Relaxed point defects in MgZnO2 (P3m1)

Each is one defect in a periodic cell, named by the atoms that it adds and removes. Nearby atoms may have rearranged, and its site needn't be the most stable one. Unless it was free, the lattice is the bulk crystal's, which may come from another functional.

Ag in place of one Mg atom (AgMg17O36Zn18, charge +1, atomic moments summing to 1.8 μB), loosely relaxed in HSE06:
72
Lattice="9.7839 0 0 4.892 8.4731 0 0 0 10.2552" pbc="T T T"
Mg 4.858 2.799 0.005
Mg 9.79 5.649 0.003
Ag 0.113 0.063 0.09
O 3.223 1.857 0.547
O 6.502 1.89 0.55
O 4.891 4.678 0.55
O 9.723 2.087 0.585
O 8.163 4.713 0.553
O 11.436 4.737 0.553
O 6.66 7.373 0.581
O 9.821 7.531 0.553
O 13.016 7.508 0.586
Zn 3.25 1.873 2.537
Zn 6.513 1.886 2.539
Zn 4.893 4.692 2.539
Zn 8.155 4.704 2.536
Zn 11.417 4.714 2.539
Zn 9.795 7.524 2.54
Zn 9.768 1.928 2.583
Zn 6.553 7.491 2.585
Zn 13.054 7.533 2.616
O 0.025 0.012 3.116
O 6.533 0.001 3.147
O 4.878 2.812 3.141
O 11.415 2.831 3.15
O 9.786 5.646 3.145
O 3.27 5.652 3.147
O 8.161 8.464 3.146
O 8.131 2.828 3.167
O 6.518 5.623 3.165
Mg 0.016 0.005 5.105
Mg 3.274 0 5.123
Mg 6.521 0.004 5.124
Mg 1.641 2.829 5.125
Mg 4.886 2.817 5.115
Mg 8.142 2.828 5.135
Mg 3.267 5.638 5.124
Mg 6.525 5.631 5.133
Mg 9.788 5.648 5.12
O 3.26 1.877 5.676
O 6.517 1.882 5.672
O 9.787 1.88 5.672
O 4.892 4.698 5.671
O 8.163 4.709 5.678
O 11.419 4.709 5.677
O 6.525 7.529 5.67
O 9.792 7.53 5.677
O 13.063 7.538 5.661
Zn 6.502 1.883 7.645
Zn 9.777 1.958 7.634
Zn 4.886 4.681 7.644
Zn 6.589 7.479 7.632
Zn 12.997 7.497 7.626
Zn 3.257 1.875 7.654
Zn 8.167 4.71 7.65
Zn 11.413 4.711 7.654
Zn 9.791 7.521 7.654
O 0.013 0.001 8.222
O 4.88 2.812 8.287
O 8.137 2.822 8.26
O 11.412 2.824 8.278
O 6.516 5.628 8.258
O 9.789 5.647 8.282
O 3.27 5.651 8.271
O 8.155 8.464 8.277
O 11.427 8.472 8.272
Mg 6.505 0.038 10.23
Mg 8.078 2.871 10.222
Mg 11.43 2.872 10.243
Mg 3.289 5.606 10.23
Mg 6.525 5.553 10.219
Mg 8.202 8.459 10.242

Ag in place of one Mg atom (AgMg17O36Zn18, atomic moments summing to 0.9 μB), relaxed in HSE06:
72
Lattice="9.7839 0 0 4.892 8.4731 0 0 0 10.2552" pbc="T T T"
Mg 4.854 2.799 0.005
Mg 9.784 5.645 0.015
Mg 3.269 5.658 0.002
Mg 11.43 8.469 0.002
Ag 0.205 0.115 0.071
O 3.224 1.858 0.543
O 6.49 1.879 0.546
O 4.875 4.675 0.546
O 8.148 4.702 0.543
O 11.428 4.72 0.547
O 9.804 7.532 0.547
O 9.722 2.126 0.589
O 6.703 7.352 0.585
O 12.955 7.476 0.616
Zn 3.24 1.867 2.533
Zn 6.509 1.871 2.533
Zn 4.878 4.695 2.533
Zn 8.144 4.698 2.521
Zn 11.422 4.714 2.526
Zn 9.797 7.528 2.526
Zn 9.759 1.909 2.57
Zn 6.535 7.492 2.569
Zn 13.04 7.524 2.555
O 0.02 0.008 3.138
O 4.872 2.809 3.14
O 11.412 2.829 3.149
O 9.778 5.642 3.138
O 8.159 8.462 3.148
O 6.517 0.002 3.175
O 8.122 2.826 3.167
O 3.264 5.637 3.175
O 6.511 5.616 3.165
Mg 0.015 0.005 5.13
Mg 1.637 2.835 5.12
Mg 4.884 2.816 5.113
Mg 8.14 2.827 5.131
Mg 6.522 5.63 5.131
Mg 9.787 5.647 5.112
Mg 3.267 5.652 5.14
Mg 8.169 8.467 5.118
Mg 11.424 8.471 5.14
O 3.257 1.877 5.672
O 6.513 1.883 5.679
O 9.785 1.897 5.652
O 4.891 4.694 5.678
O 8.162 4.709 5.675
O 11.417 4.714 5.681
O 6.539 7.521 5.651
O 9.795 7.526 5.68
O 13.063 7.538 5.686
Zn 9.785 1.936 7.632
Zn 6.575 7.498 7.631
Zn 3.251 1.873 7.653
Zn 6.503 1.877 7.656
Zn 4.88 4.686 7.655
Zn 8.167 4.71 7.651
Zn 11.421 4.725 7.663
Zn 9.807 7.521 7.663
Zn 13.063 7.537 7.679
O 0.061 0.028 8.159
O 6.54 0 8.276
O 4.878 2.812 8.285
O 8.139 2.824 8.253
O 11.419 2.837 8.268
O 6.519 5.628 8.252
O 9.787 5.646 8.288
O 3.273 5.657 8.276
O 8.171 8.464 8.267
Mg 8.074 2.853 10.219
Mg 11.421 2.863 10.238
Mg 6.51 5.559 10.217
Mg 8.194 8.455 10.237

Ag in place of one Mg atom (AgMg17O36Zn18, charge -1), relaxed in HSE06:
72
Lattice="9.7839 0 0 4.892 8.4731 0 0 0 10.2552" pbc="T T T"
Mg 3.266 0 0.017
Mg 6.529 0.001 0.018
Mg 1.637 2.825 0.017
Mg 8.153 2.824 0.015
Mg 3.268 5.648 0.017
Mg 6.524 5.644 0.015
Mg 9.788 5.648 0.012
O 3.278 1.889 0.544
O 6.514 1.89 0.544
O 4.896 4.691 0.544
O 8.154 4.705 0.538
O 11.424 4.707 0.536
O 9.79 7.536 0.536
O 9.787 2.096 0.666
O 6.705 7.425 0.662
O 12.881 7.432 0.658
Zn 3.263 1.88 2.53
Zn 6.525 1.88 2.53
Zn 4.893 4.704 2.53
Zn 8.152 4.702 2.513
Zn 11.418 4.702 2.512
Zn 9.785 7.531 2.512
Zn 9.785 1.843 2.587
Zn 6.492 7.546 2.584
Zn 13.08 7.547 2.582
O 9.786 5.646 3.147
O 3.285 0.013 3.156
O 6.505 0.012 3.155
O 1.657 2.833 3.157
O 4.894 2.821 3.155
O 8.131 2.832 3.159
O 3.266 5.621 3.155
O 6.522 5.62 3.158
O 4.895 8.471 3.3
Mg 3.282 0.002 5.11
Mg 6.51 0.001 5.11
Mg 1.646 2.834 5.111
Mg 4.896 2.822 5.126
Mg 8.146 2.834 5.113
Mg 3.26 5.63 5.11
Mg 6.531 5.631 5.112
Mg 9.788 5.647 5.124
Mg 4.896 8.47 5.353
O 9.79 1.96 5.638
O 6.597 7.491 5.638
O 12.98 7.49 5.638
O 3.269 1.883 5.685
O 6.524 1.882 5.685
O 4.896 4.702 5.684
O 8.16 4.707 5.689
O 11.417 4.707 5.689
O 9.789 7.528 5.688
Zn 9.786 1.944 7.632
Zn 6.582 7.495 7.632
Zn 12.989 7.494 7.632
Zn 3.257 1.876 7.668
Zn 6.529 1.875 7.667
Zn 4.893 4.709 7.667
Zn 8.156 4.704 7.671
Zn 11.415 4.704 7.671
Zn 9.786 7.528 7.671
O 4.893 8.468 7.688
O 3.27 -0.001 8.288
O 6.518 -0.001 8.288
O 1.638 2.826 8.288
O 4.894 2.821 8.27
O 8.149 2.825 8.286
O 3.263 5.638 8.288
O 6.525 5.638 8.286
O 9.786 5.646 8.282
Ag 0.016 0.015 10.028
Mg 4.895 2.823 10.246
